Relaxed point defects in Ca3Pt2Bi3 (Cmcm)

Each is one defect in a periodic cell, named by the atoms that it adds and removes. Nearby atoms may have rearranged, and its site needn't be the most stable one. Unless it was free, the lattice is the bulk crystal's, which may come from another functional.

One Pt vacancy (Bi24Ca24Pt15), relaxed in r2SCAN+rVV10:
63
Lattice="-9.3561 0 0 0 11.2343 0 0 22.4686 -15.6827" pbc="T T T"
Bi -4.678 23.94 -15.171
Bi 0 23.948 -15.166
Bi -7.019 29.556 -15.174
Bi -2.337 29.556 -15.174
Pt -4.678 30.279 -13.976
Pt 0 30.258 -13.958
Ca -7.018 21.544 -13.934
Ca -2.338 21.544 -13.934
Pt -7.017 24.654 -13.939
Pt -2.339 24.654 -13.939
Ca -4.678 27.145 -13.912
Ca 0 27.145 -13.898
Ca -6.998 18.435 -11.77
Ca -2.359 18.435 -11.77
Bi 0 20.727 -11.754
Bi -4.678 20.755 -11.769
Ca 0 24.049 -11.731
Ca -4.678 24.065 -11.737
Bi -7 26.356 -11.721
Bi -2.356 26.356 -11.721
Ca 0 15.918 -9.619
Pt -4.678 19.064 -9.57
Ca -7.019 21.545 -9.596
Ca -2.337 21.545 -9.596
Pt 0 19.03 -9.542
Pt -7.025 24.67 -9.499
Pt -2.331 24.67 -9.499
Ca -4.678 15.877 -9.437
Bi -7.003 18.279 -8.379
Bi -2.353 18.279 -8.379
Bi -4.678 12.729 -8.33
Bi 0 12.697 -8.311
Bi 0 20.973 -7.368
Bi -4.678 20.982 -7.338
Bi -7.193 15.402 -7.144
Bi -2.163 15.402 -7.144
Pt -7.027 9.012 -6.156
Pt -2.329 9.012 -6.156
Pt -4.678 14.697 -6.232
Ca -6.999 12.121 -6.103
Ca -2.358 12.121 -6.103
Ca -4.678 17.763 -6.107
Ca 0 17.887 -6.126
Bi -4.678 12.927 -3.952
Bi 0 13.036 -4.029
Bi -7.027 7.327 -3.925
Bi -2.329 7.327 -3.925
Ca -4.678 9.622 -3.93
Ca 0 9.676 -3.91
Ca -6.902 15.254 -3.847
Ca -2.454 15.254 -3.847
Ca 0 6.528 -1.754
Ca -7.068 12.153 -1.797
Ca -2.288 12.153 -1.797
Pt -4.678 3.408 -1.707
Pt 0 3.434 -1.743
Ca -4.678 6.548 -1.73
Pt -7.022 9.041 -1.721
Pt -2.334 9.041 -1.721
Bi -7.024 4.114 -0.485
Bi -2.332 4.114 -0.485
Bi -4.678 9.749 -0.519
Bi 0 9.734 -0.492
